Relaxed structures: amorphous TaTbO4 on 4H-SiC

The learned potential PET-MAD made the insulator by melting and quenching. DFT then relaxed each cell, the stacks only partly.

A cell of the glass alone (64 O, 16 Ta and 16 Tb atoms), relaxed in r2SCAN:
96
Lattice="11.1586 -0.0342 0.0607 -0.0342 11.2679 0.1618 0.0607 0.1618 10.8441" pbc="T T T"
O 10.95 1.73 0.115
Ta 2.829 10.336 0.309
O 7.552 10.043 0.418
O 2.205 3.36 0.57
O 8.104 4.315 0.715
O 5.257 5.853 0.795
O 4.505 10.744 0.845
Ta 7.007 2.77 0.885
Ta 8.686 8.928 1.369
O 10.921 4.228 1.525
Ta 9.35 5.512 1.475
O 7.818 6.928 1.589
O 9.884 10.358 1.577
Tb 1.557 1.463 1.651
O 8.278 1.541 1.682
Tb 3.997 4.04 1.677
O 1.813 10.558 1.818
O 10.354 7.423 2.091
Ta 6 6.608 2.4
O 6.15 3.24 2.503
O 5.441 8.296 2.734
O 3.515 2.138 2.796
O 1.976 4.369 3.013
O 4.028 6.006 2.969
O 0.091 1.595 3.139
O 9.077 4.855 3.186
O 8.125 9.145 3.233
O 1.757 7.733 3.344
Tb 9.506 0.369 3.514
Tb 10.936 3.665 3.702
O 3.992 10.812 3.728
Ta 11.121 7.861 3.933
O 6.423 5.711 3.963
Ta 2.457 5.865 3.995
Ta 4.3 1.213 4.195
O 0.404 5.9 4.355
O 10.476 9.603 4.411
O 9.089 2.409 4.534
Tb 7.258 3.697 4.551
Tb 4.545 8.953 4.63
O 6.035 1.651 4.838
O 9.368 7.205 4.846
Ta 8.233 8.754 5.15
O 7.796 10.767 5.302
O 3.183 4.754 5.379
O 3.255 7.345 5.501
O 6.529 8.207 5.572
O 3.254 1.541 5.717
O 0.537 7.994 5.87
O 10.4 0.643 5.971
O 0.113 3.511 5.977
O 4.934 10.656 6.184
O 8.882 4.346 6.337
Tb 10.556 5.874 6.436
Ta 6.744 0.324 6.493
Ta 9.725 2.305 6.471
O 6.325 4.31 6.59
Tb 4.737 5.866 6.665
O 2.351 9.88 6.717
O 7.785 1.852 6.873
O 9.073 8.975 6.889
Tb 2.223 3.547 6.986
Tb 11.03 9.975 6.984
Ta 2.044 7.668 7.167
O 1.453 5.886 7.269
Ta 3.411 11.304 7.393
Ta 7.72 5.131 7.747
O 5.219 1.041 7.826
O 2.018 1.291 7.784
O 3.983 4.295 8.041
O 9.107 6.421 8.042
O 6.453 6.523 8.09
O 3.68 7.359 8.063
O 7.244 10.501 8.082
O 10.1 2.14 8.326
O 0.847 8.423 8.461
Tb 5.612 3.016 8.715
Tb 7.863 8.281 8.746
O 1 3.566 8.989
O 7.546 3.996 9.13
O 3.647 10.535 9.091
Ta 0.614 1.49 9.209
O 10.873 11.073 9.168
O 5.943 8.652 9.819
Tb 5.863 10.847 9.926
Tb 4.311 7.343 10.142
O 7.098 1.545 10.226
O 2.139 0.887 10.325
O 2.003 6.074 10.518
O 9.409 8.429 10.479
Ta 0.93 4.579 10.625
O 10.525 5.892 10.598
Tb 0.462 7.86 10.555
Tb 9.11 0.661 10.665
O 5.31 3.241 10.902
O 2.619 8.639 10.854

A cell of the glass alone (64 O, 16 Ta and 16 Tb atoms), relaxed in r2SCAN:
96
Lattice="10.7728 0.0734 0.4749 0.0734 11.1054 0.5166 0.4749 0.5166 11.2574" pbc="T T T"
Ta 2.403 1.179 0.53
Ta 1.944 7.25 0.49
Ta 7.864 0.468 0.79
O 1.96 3.001 0.753
O 7.058 9.611 0.903
O 1.461 8.919 1.091
O 0.652 5.894 1.181
O 5.463 7.851 1.183
O 9.503 10.461 1.249
Tb 10.332 2.66 1.275
O 9.186 4.553 1.575
Ta 7.572 7.788 1.577
O 0.814 0.67 1.657
O 3.119 6.45 1.763
O 3.41 0.389 1.944
O 8.415 1.817 2.15
Tb 5.105 9.99 2.272
Tb 7.215 3.921 2.393
O 9.262 8.014 2.359
Tb 2.06 4.685 2.593
O 7.21 6.176 2.588
O 6.752 11.234 2.86
O 0.452 2.959 2.977
Tb 10.663 9.72 3.016
O 3.206 2.874 3.226
Tb 4.89 6.813 3.245
O 5.107 4.594 3.38
Tb 9.73 6.086 3.353
O 0.726 7.728 3.44
O 6.528 8.508 3.468
Tb 1.869 1.127 3.616
O 3.686 8.773 3.671
O 6.295 2.338 4.07
Tb 7.675 0.613 4.32
O 8.74 4.171 4.269
O 0.586 5.044 4.293
Ta 4.647 3.065 4.399
Ta 2.08 8.245 4.549
O 2.866 6.38 4.595
O 8.828 9.727 4.561
O 1.283 10.116 4.671
O 9.549 1.6 5.034
Ta 10.215 3.396 5.085
Ta 7.527 8.46 5.117
O 8.759 6.982 5.186
O 3.704 1.572 5.421
O 5.89 6.807 5.407
O 1.102 2.162 5.537
O 6.406 9.989 5.832
O 4.411 4.112 6.021
Tb 1.539 5.512 6.259
O 1.33 7.807 6.316
Ta 5.264 5.653 6.716
O 10.07 4.387 6.852
Ta 2.623 1.953 6.976
O 7.753 8.292 7.143
O 8.406 11.033 7.149
Tb 10.606 11.394 7.147
O 3.776 6.697 7.231
Tb 8.896 6.367 7.35
O 1.849 0.414 7.49
O 6.936 5.45 7.537
O 1.827 3.672 7.661
Ta 6.967 10.061 7.791
O 6.005 0.57 7.947
O 3.959 2.238 8.314
Ta 1.02 8.2 8.338
O 10.164 1.437 8.375
O 2.797 8.564 8.501
O 10.9 6.539 8.583
O 5.361 8.924 8.678
O 10.714 9.763 8.717
O 4.795 5.226 8.84
Tb 10.118 3.463 9.012
O 6.51 3.276 9.064
Ta 4.206 7.249 9.143
Ta 5.625 1.661 9.453
O 8.636 5.226 9.499
O 7.565 9.657 9.589
Tb 2.862 4.018 9.684
Ta 6.734 5.088 9.807
O 6.03 6.955 10.01
O 0.607 4.238 10.115
O 1.842 1.406 10.24
O 2.848 6.289 10.15
O 0.86 8.028 10.265
Tb 11.021 11.352 10.512
Ta 6.012 9.182 10.621
O 6.999 1.46 10.806
O 4.364 2.431 10.756
O 4.007 8.427 10.754
O 9.618 2.107 10.877
O 5.184 10.831 10.989
Tb 10.342 6.246 11.057
O 8.525 7.544 11.252
O 6.743 4.613 11.555

A cell of the glass alone (64 O, 16 Ta and 16 Tb atoms), relaxed in r2SCAN:
96
Lattice="11.4275 0.0428 -0.0196 0.0428 11.2993 -0.0536 -0.0196 -0.0536 11.5011" pbc="T T T"
Ta 11.272 6.102 0.11
O 10.829 0.137 0.205
O 7.554 10.592 0.301
Tb 2.201 3.789 0.716
O 0.197 7.657 0.914
O 3.32 8.609 0.89
O 5.388 1.309 1.424
O 0.199 4.876 1.481
Tb 3.7 11.126 1.46
Ta 6.027 3.114 1.563
O 2.604 1.85 1.711
O 1.55 10.493 1.71
O 4.374 4.139 1.862
O 7.093 4.777 1.91
Ta 11.229 11.214 1.933
Tb 6.982 11.193 2.335
O 9.262 0.421 2.534
Tb 1.672 8.38 2.52
O 7.366 2.309 2.751
O 10.951 9.54 2.895
O 5.099 10.234 2.937
O 0.283 1.339 3.125
O 1.908 4.04 3.196
O 9.721 3.429 3.438
O 3.062 6.61 3.415
Ta 2.204 2.033 3.587
Ta 3.807 4.9 3.66
Tb 11.307 4.994 3.829
O 8.416 9.155 3.829
Ta 9.079 1.735 3.897
O 9.363 6.372 3.864
O 0.379 7.185 3.855
O 2.8 0.278 3.967
Tb 7.867 4.737 3.995
Ta 10.047 8.189 4.029
O 3.869 2.871 4.207
O 5.618 5.211 4.199
O 7.417 0.497 4.582
O 2.166 9.218 4.813
Tb 4.306 10.188 4.955
O 10.02 0.747 5.308
O 7.999 2.783 5.303
O 1.57 2.026 5.499
O 3.388 5.074 5.565
Tb 2.229 7.141 5.696
O 10.283 8.895 5.724
Tb 1.191 11.136 5.679
O 4.962 0.892 5.785
O 0.757 5.552 5.767
Tb 8.439 10.243 5.775
Ta 6.609 1.651 6.149
O 10.527 3.896 6.097
O 7.644 5.345 6.197
O 6.282 9.668 6.205
Tb 5.427 5.698 6.402
O 4.385 7.741 6.408
Tb 3.421 2.956 6.454
O 5.716 3.199 6.894
O 2.927 10.965 7.02
O 7.799 0.728 7.242
Tb 9.742 2.11 7.174
Ta 0.083 4.854 7.396
Ta 5.679 8.657 7.64
O 6.71 7.129 7.722
O 1.758 3.913 8.033
Ta 8.182 5.252 7.978
O 1.639 6.398 7.967
O 11.398 0.754 8.082
O 8.304 3.455 8.125
O 4.227 4.86 8.072
O 9.999 5.897 8.091
O 3.083 2.003 8.445
O 10.989 3.299 8.56
O 4.139 9.316 8.672
Ta 3.613 0.062 8.868
O 6.782 9.601 8.948
O 5.226 0.959 8.964
Ta 1.163 2.158 9.021
Ta 2.829 5.484 9.197
Tb 5.339 3.231 9.303
O 6.837 5.149 9.329
O 1.869 0.357 9.708
Tb 11.429 10.453 9.816
O 3.793 6.949 9.927
O 9.559 9.31 9.86
O 1.531 8.864 10.085
O 3.529 4.081 10.431
Ta 7.815 9.306 10.488
O 1.297 5.489 10.558
Ta 3.27 8.715 10.552
O 3.91 10.558 10.741
O 1.017 2.614 10.753
O 9.505 5.748 11.063
O 7.244 7.714 11.208
O 6.398 3.333 11.284
Tb 7.41 5.575 11.425

A cell of the glass alone (64 O, 16 Ta and 16 Tb atoms), relaxed in r2SCAN:
96
Lattice="11.1629 -0.4311 -0.1474 -0.4311 11.0984 -0.1704 -0.1474 -0.1704 11.0654" pbc="T T T"
O 9.223 7.464 -0.209
O 5.322 9.96 -0.152
Tb 9.215 5.106 -0.109
Ta 5.282 5.881 -0.066
Tb 3.891 3.017 0.141
Ta 9.111 1.808 0.232
O 7.973 3.305 0.32
Ta -0.099 8.295 0.362
O 7.051 6.275 0.51
Tb 3.447 9.089 0.514
O 10.514 3.235 0.691
O 4.391 7.189 0.812
O 0.086 6.564 0.978
O 5.29 4.367 1.119
O 10.449 0.847 1.317
Ta 6.407 -0.081 1.371
O 5.354 1.598 1.378
O 1.355 9.077 1.393
O 2.293 2.208 1.555
O 10.122 8.875 1.589
O 7.866 1.304 1.876
Ta 0.542 2.777 2.049
Tb 8.143 7.647 2.042
O 9.13 5.327 2.209
O 4.463 10.425 2.302
Tb 6.78 3.221 2.39
O 7.059 9.937 2.487
O 0.955 4.511 2.75
Tb 3.658 1.179 3.141
Ta -0.26 6.024 3.083
Ta 0.303 9.28 3.303
Tb 9.316 0.445 3.368
O 1.151 7.38 3.41
O 1.475 10.766 3.527
O 9.909 7.264 3.573
O -0.119 2.299 3.724
O 5.075 2.818 3.808
O 10.005 9.803 3.904
O 7.157 7.056 3.966
O 8.224 2.501 4.225
O 4.892 5.415 4.268
O 4.292 8.149 4.294
Tb 5.511 10.14 4.523
O 2.642 2.621 4.578
O 10.595 4.879 4.671
O 4.008 -0.01 5.031
Ta 3.996 3.915 5.023
Ta 5.603 7.022 5.147
Tb 8.829 6.213 5.285
Tb 2.403 7.338 5.338
O 0.869 9.134 5.31
Tb 0.734 3.423 5.496
O 2.434 5.037 5.477
O 8.87 0.182 5.558
O 6.331 1.104 5.74
Ta 1.904 10.806 5.719
O 0.901 0.883 5.954
Ta 8.047 1.879 6.005
O 6.093 8.716 6.062
Tb 10.01 9.876 6.169
O 6.829 6.119 6.498
O 4.22 6.731 6.619
O 9.517 7.708 6.569
O 10.03 2.488 6.829
O 7.403 3.571 6.768
O 4.528 3.755 6.828
O 2.885 9.169 6.936
O 3.191 0.852 7.321
O 1.456 6.931 7.449
O 1.37 3.725 7.699
O 0.812 10.318 7.721
Tb 5.353 1.653 7.796
O 7.653 1.175 7.952
Ta 6.653 4.807 8.047
Tb 3.037 5.277 8.027
Tb 4.974 8.37 8.059
O 8.909 9.99 8.124
O 5.383 10.583 8.15
Ta 1.677 8.541 8.368
Ta -0.216 3.146 8.641
Tb 8.81 7.709 8.629
Ta 7.217 10.615 8.739
O 8.151 5.475 8.885
Ta 2.337 0.581 9.021
O 5.385 6.111 9.001
O 6.927 8.673 8.992
O 5.947 3.454 9.119
O 10.536 4.272 9.286
O 3.098 7.829 9.388
O 0.027 8.336 9.527
O 3.93 1.387 9.645
O 9.671 1.594 9.573
O 1.109 1.859 9.586
O 2.142 10.124 9.907
O 3.494 4.723 10.16
O 7.736 0.094 10.743

A cell of the glass alone (64 O, 16 Ta and 16 Tb atoms), relaxed in r2SCAN:
96
Lattice="11.2336 0.1364 0.2199 0.1364 11.0286 0.1189 0.2199 0.1189 10.9514" pbc="T T T"
O 5.821 10.018 0.382
O 7.518 2.581 0.536
O 10.293 6.528 0.791
Tb 0.264 10.17 0.78
Tb 7.593 0.249 0.924
O 6.405 4.922 1.025
O 3.096 7.815 1.386
Ta 5.651 3.019 1.532
O 3.885 3.723 1.56
O 5.477 1.156 1.698
O 5.842 7.746 1.704
O 8.33 7.424 1.871
O 2.28 10.211 1.947
Tb 4.45 6.027 2.093
Tb 4.487 9.72 2.091
O 9.532 10.408 2.071
O 0.125 0.879 2.231
Tb 2.308 1.425 2.208
O 11.351 8.402 2.375
Ta 10.088 7.099 2.722
O 8.047 1.276 3.01
O 2.3 5.977 3.029
O 1.507 3.267 3.144
O 10.553 5.258 3.052
O 6.651 9.892 3.088
Ta 7.066 8.033 3.269
Ta 9.746 0.615 3.434
O 6.003 3.18 3.359
O 3.849 0.405 3.608
Tb 1.859 8.352 3.551
Ta 0.996 4.876 3.723
O 6.167 6.333 3.812
O 4.136 8.165 3.938
Tb 6.055 0.975 4.129
O 8.885 7.824 4.098
O 11.4 7.014 4.662
O 10.128 2.103 4.837
O 9.801 10.383 4.905
Tb 6.253 4.428 5.113
O 2.053 9.893 5.073
O 6.671 8.347 5.237
O 4.145 5.541 5.255
Ta 4.987 7.242 5.404
Ta 3.105 0.208 5.497
O 2.397 1.887 5.468
O 1.117 4.776 5.695
O 8.304 4.215 5.817
O 7.458 1.618 5.886
O 4.967 0.187 6.002
O 5.082 2.963 6.053
Tb 8.724 8.958 6.105
Ta 9.11 2.493 6.313
Tb 3.119 3.666 6.623
Ta 11.429 6.505 6.631
O 9.57 6.99 6.727
O 1.405 7.638 6.728
O 6.188 6.139 6.873
O 4.387 7.89 7.029
O 2.666 10.957 7.538
Tb 5.945 1.591 7.586
O 10.043 3.606 7.621
O 9.457 1.047 7.691
Tb 8.345 5.38 7.663
O 7.543 9.927 7.815
O 10.39 9.46 8.11
O 3.727 5.197 8.247
Tb 1.455 9.245 8.25
O 4.061 2.474 8.396
O 1.691 2.589 8.448
O 7.493 3.279 8.429
O 11.216 5.977 8.544
Ta 4.91 6.631 8.497
Ta 9.115 10.509 8.996
Ta 2.815 1.106 9.05
O 3.249 7.873 9.112
O 4.716 11.004 9.069
Tb 10.868 2.144 9.161
O 6.535 5.684 9.285
O 5.923 8.109 9.426
O 7.238 0.602 9.486
Ta 6.242 10.007 9.51
O 1.156 0.155 9.563
O 8.864 5.351 10
Tb 3.395 3.971 10.193
Ta 7.255 3.978 10.157
O 8.261 9.224 10.246
O 9.798 0.414 10.348
O 5.507 3.304 10.372
Ta 10.879 5.46 10.366
O 1.135 8.499 10.381
O 1.638 5.569 10.589
O 10.955 3.684 10.725
O 4.248 6.121 10.657
Ta 2.552 7.277 10.742
O 2.923 1.755 10.877
Tb 7.388 7.155 10.949

A periodic stack with two interfaces, and hydrogen caps where the channel is cut (120 C, 24 H, 72 O, 120 Si, 15 Ta and 15 Tb atoms), relaxed in r2SCAN:
366
Lattice="9.2284 5.328 0 -9.2284 5.328 0 0 0 44.1203" pbc="T T T"
Si -3.099 5.302 0.023
Si -0.013 5.287 -0.001
Si -4.627 7.966 0.003
Si -1.522 7.977 0.02
Si 1.511 7.982 0.006
Si 4.6 7.972 0.019
Si -6.151 5.268 0.106
C -0.01 1.773 0.575
C -1.553 4.421 0.62
C 1.534 4.399 0.584
C 4.602 4.417 0.632
C -6.15 7.059 0.65
C -3.067 7.087 0.61
C -0.002 7.062 0.622
C 3.059 7.098 0.606
C 6.153 7.071 0.56
C -1.518 9.76 0.602
C -4.609 4.411 0.669
C 1.528 9.747 0.669
Si -0.005 1.776 2.496
Si -4.611 4.434 2.54
Si -1.54 4.435 2.51
Si 1.537 4.429 2.497
Si 4.613 4.437 2.505
Si -6.152 7.099 2.527
Si -3.072 7.101 2.51
Si 0 7.094 2.514
Si 3.073 7.103 2.505
Si 6.154 7.096 2.485
Si -1.534 9.768 2.502
Si 1.533 9.763 2.536
C -1.538 0.888 3.142
C 1.538 0.888 3.142
C -6.152 3.552 3.142
C -3.076 3.552 3.142
C 0 3.552 3.142
C 3.076 3.552 3.142
C 6.152 3.552 3.142
C -4.614 6.216 3.142
C -1.538 6.216 3.142
C 1.538 6.216 3.142
C 4.614 6.216 3.142
C 0 8.88 3.142
Si -1.538 0.888 5.036
Si 1.538 0.888 5.036
Si -6.152 3.552 5.036
Si -3.076 3.552 5.036
Si 0 3.552 5.036
Si 3.076 3.552 5.036
Si 6.152 3.552 5.036
Si -4.614 6.216 5.036
Si -1.538 6.216 5.036
Si 1.538 6.216 5.036
Si 4.614 6.216 5.036
Si 0 8.88 5.036
C -3.076 1.776 5.666
C 0 1.776 5.666
C 3.076 1.776 5.666
C -7.69 4.44 5.666
C -4.614 4.44 5.666
C -1.538 4.44 5.666
C 1.538 4.44 5.666
C 4.614 4.44 5.666
C 7.69 4.44 5.666
C -3.076 7.104 5.666
C 0 7.104 5.666
C 3.076 7.104 5.666
Si -3.076 1.776 7.554
Si 0 1.776 7.554
Si 3.076 1.776 7.554
Si -7.69 4.44 7.554
Si -4.614 4.44 7.554
Si -1.538 4.44 7.554
Si 1.538 4.44 7.554
Si 4.614 4.44 7.554
Si 7.69 4.44 7.554
Si -3.076 7.104 7.554
Si 0 7.104 7.554
Si 3.076 7.104 7.554
C 0 0 8.178
C -4.614 2.664 8.178
C -1.538 2.664 8.178
C 1.538 2.664 8.178
C 4.614 2.664 8.178
C -6.152 5.328 8.178
C -3.076 5.328 8.178
C 0 5.328 8.178
C 3.076 5.328 8.178
C 6.152 5.328 8.178
C -1.538 7.992 8.178
C 1.538 7.992 8.178
Si 0 0 10.071
Si -4.614 2.664 10.071
Si -1.538 2.664 10.071
Si 1.538 2.664 10.071
Si 4.614 2.664 10.071
Si -6.152 5.328 10.071
Si -3.076 5.328 10.071
Si 0 5.328 10.071
Si 3.076 5.328 10.071
Si 6.152 5.328 10.071
Si -1.538 7.992 10.071
Si 1.538 7.992 10.071
C -3.076 1.776 10.702
C 0 1.776 10.702
C 3.076 1.776 10.702
C -7.69 4.44 10.702
C -4.614 4.44 10.702
C -1.538 4.44 10.702
C 1.538 4.44 10.702
C 4.614 4.44 10.702
C 7.69 4.44 10.702
C -3.076 7.104 10.702
C 0 7.104 10.702
C 3.076 7.104 10.702
H -3.076 1.776 11.772
H 0 1.776 11.772
H 3.076 1.776 11.772
H -7.69 4.44 11.772
H -4.614 4.44 11.772
H -1.538 4.44 11.772
H 1.538 4.44 11.772
H 4.614 4.44 11.772
H 7.69 4.44 11.772
H -3.076 7.104 11.772
H 0 7.104 11.772
H 3.076 7.104 11.772
H -3.076 1.776 15.632
H 0 1.776 15.632
H 3.076 1.776 15.632
H -7.69 4.44 15.632
H -4.614 4.44 15.632
H -1.538 4.44 15.632
H 1.538 4.44 15.632
H 4.614 4.44 15.632
H 7.69 4.44 15.632
H -3.076 7.104 15.632
H 0 7.104 15.632
H 3.076 7.104 15.632
C -3.076 1.776 16.702
C 0 1.776 16.702
C 3.076 1.776 16.702
C -7.69 4.44 16.702
C -4.614 4.44 16.702
C -1.538 4.44 16.702
C 1.538 4.44 16.702
C 4.614 4.44 16.702
C 7.69 4.44 16.702
C -3.076 7.104 16.702
C 0 7.104 16.702
C 3.076 7.104 16.702
Si 0 0 17.333
Si -4.614 2.664 17.333
Si -1.538 2.664 17.333
Si 1.538 2.664 17.333
Si 4.614 2.664 17.333
Si -6.152 5.328 17.333
Si -3.076 5.328 17.333
Si 0 5.328 17.333
Si 3.076 5.328 17.333
Si 6.152 5.328 17.333
Si -1.538 7.992 17.333
Si 1.538 7.992 17.333
C 0 0 19.227
C -4.614 2.664 19.227
C -1.538 2.664 19.227
C 1.538 2.664 19.227
C 4.614 2.664 19.227
C -6.152 5.328 19.227
C -3.076 5.328 19.227
C 0 5.328 19.227
C 3.076 5.328 19.227
C 6.152 5.328 19.227
C -1.538 7.992 19.227
C 1.538 7.992 19.227
Si -3.076 1.776 19.85
Si 0 1.776 19.85
Si 3.076 1.776 19.85
Si -7.69 4.44 19.85
Si -4.614 4.44 19.85
Si -1.538 4.44 19.85
Si 1.538 4.44 19.85
Si 4.614 4.44 19.85
Si 7.69 4.44 19.85
Si -3.076 7.104 19.85
Si 0 7.104 19.85
Si 3.076 7.104 19.85
C -3.076 1.776 21.738
C 0 1.776 21.738
C 3.076 1.776 21.738
C -7.69 4.44 21.738
C -4.614 4.44 21.738
C -1.538 4.44 21.738
C 1.538 4.44 21.738
C 4.614 4.44 21.738
C 7.69 4.44 21.738
C -3.076 7.104 21.738
C 0 7.104 21.738
C 3.076 7.104 21.738
Si -1.538 0.888 22.369
Si 1.538 0.888 22.369
Si -6.152 3.552 22.369
Si -3.076 3.552 22.369
Si 0 3.552 22.369
Si 3.076 3.552 22.369
Si 6.152 3.552 22.369
Si -4.614 6.216 22.369
Si -1.538 6.216 22.369
Si 1.538 6.216 22.369
Si 4.614 6.216 22.369
Si 0 8.88 22.369
C -1.538 0.888 24.262
C 1.538 0.888 24.262
C -6.152 3.552 24.262
C -3.076 3.552 24.262
C 0 3.552 24.262
C 3.076 3.552 24.262
C 6.152 3.552 24.262
C -4.614 6.216 24.262
C -1.538 6.216 24.262
C 1.538 6.216 24.262
C 4.614 6.216 24.262
C 0 8.88 24.262
Si -3.076 1.779 24.879
Si 0.004 1.775 24.877
Si -7.687 4.439 24.904
Si -1.548 4.441 24.896
Si 1.544 4.447 24.89
Si 4.62 4.435 24.9
Si 7.689 4.446 24.882
Si -4.613 4.459 24.903
Si -6.156 7.098 24.905
Si -3.077 7.103 24.898
Si 0.003 7.103 24.905
Si 3.077 7.112 24.896
C -3.078 1.796 26.76
C 0.01 1.789 26.76
C 3.059 1.777 26.807
C -7.693 4.443 26.801
C -1.551 4.443 26.798
C 4.627 4.433 26.814
C -4.607 4.512 26.784
C 1.56 4.473 26.794
C 7.689 4.478 26.765
C -3.067 7.123 26.774
C 0.004 7.109 26.806
C 3.097 7.145 26.78
Si 0.008 0.012 27.367
Si -1.537 2.658 27.363
Si 1.532 2.686 27.38
Si -4.592 2.753 27.374
Si -0.006 5.326 27.365
Si 3.115 5.388 27.395
Si 6.154 5.358 27.376
Si -4.608 7.955 27.422
Si -1.544 8.034 27.398
Si -6.169 5.324 27.477
Si -3.066 5.377 27.485
Si 1.553 7.997 27.466
O -0.059 0.039 29.042
O -1.41 2.538 29.023
O 1.43 2.817 29.046
O -4.481 2.916 28.97
O -0.096 5.155 29.038
O 3.266 5.444 29.043
O -1.546 8.13 29
O -6.221 5.285 29.127
O -3.007 5.53 29.129
O 6.193 5.503 29.066
O -4.698 7.801 29.06
O 1.575 8.007 29.082
Ta -0.099 3.553 30.269
Tb 3.151 3.654 30.287
Ta 7.675 5.927 30.291
Tb -1.155 6.65 30.409
Tb 4.487 6.798 30.405
Tb -4.68 5.984 30.543
Tb 1.238 9.517 30.61
O -0.24 1.823 31.204
O -1.214 9.813 31.337
O -1.414 4.268 31.399
O 1.258 4.336 31.358
O 6.408 6.803 31.462
O 0.427 7.64 31.567
O -6.774 6.006 31.678
O 4.295 2.58 31.854
O 3.811 5.158 31.886
O 3.415 8.15 31.99
O -2.184 6.913 32.397
Tb 1.9 6.301 32.564
O -3.991 4.92 32.715
Tb -1.601 2.604 32.957
O 0.697 10.021 33.116
Ta 4.043 3.782 33.336
Ta -7.394 6.142 33.422
Tb -0.955 8.598 33.395
Ta -5.175 3.509 33.653
Ta -2.603 5.741 33.832
O 0.306 1.995 33.957
O 5.713 4.031 33.95
O 0.376 6.832 34.049
O 2.926 2.349 34.201
O 2.565 4.871 34.174
O -1.332 4.444 34.281
O -3.549 2.817 34.354
O -6.171 4.944 34.351
O 2.914 7.586 34.597
O -2.099 7.312 34.996
Tb 1.064 3.7 35.287
O -3.652 5.504 35.474
Ta 1.3 7.327 35.648
O 0.263 8.84 35.774
O 0.642 5.697 36.411
Tb -2.771 3.618 36.464
Ta -2.809 7.011 36.757
O -0.63 3.11 36.9
O 4.074 5.51 37.212
O 2.005 3.222 37.321
O -4.319 8.009 37.34
O 0.823 0.673 37.409
O -4.465 2.814 37.484
O -2.258 5.44 37.638
O 1.889 7.75 37.566
O -1.423 7.878 37.661
Ta 3.572 3.955 38.067
Tb 0.312 9.311 38.052
Ta 0.308 2.17 38.283
Tb -0.093 6.007 38.508
Ta 3.702 7.061 38.531
O 2.289 5.426 39.042
O -1.108 1.519 39.215
O 4.947 6.333 39.671
O 1.612 2.219 39.862
O 4.043 3.593 39.852
O -0.211 4.231 39.902
O 0.351 7.731 39.863
O 3.41 8.465 39.976
O -8.093 4.849 40.185
O -3.101 3.697 40.361
O -5.478 5.855 40.409
O -1.976 6.295 40.36
O -1.576 9.625 40.354
Tb 6.719 6.529 40.888
Tb 2.033 4.314 40.978
Tb -3.295 8.235 40.959
Ta -4.798 4.127 41.137
Ta -1.577 4.704 41.182
Ta -7.213 6.199 41.154
Ta -0.035 8.871 41.272
O 1.684 2.424 42.444
O -1.58 2.794 42.382
O -9.001 5.348 42.435
O -4.65 2.777 42.492
O 6.138 5.12 42.451
O -3.163 5.186 42.485
O -0.12 5.189 42.45
O 3.018 5.346 42.493
O -4.65 7.883 42.523
O -1.443 8.054 42.477
O 1.291 8.121 42.505
O -6.154 5.114 42.564
Si -1.551 2.667 44.043
Si 1.565 2.605 44.115
Si -9.197 5.325 44.113
Si 3.079 5.316 44.091
Si 6.132 5.261 44.067
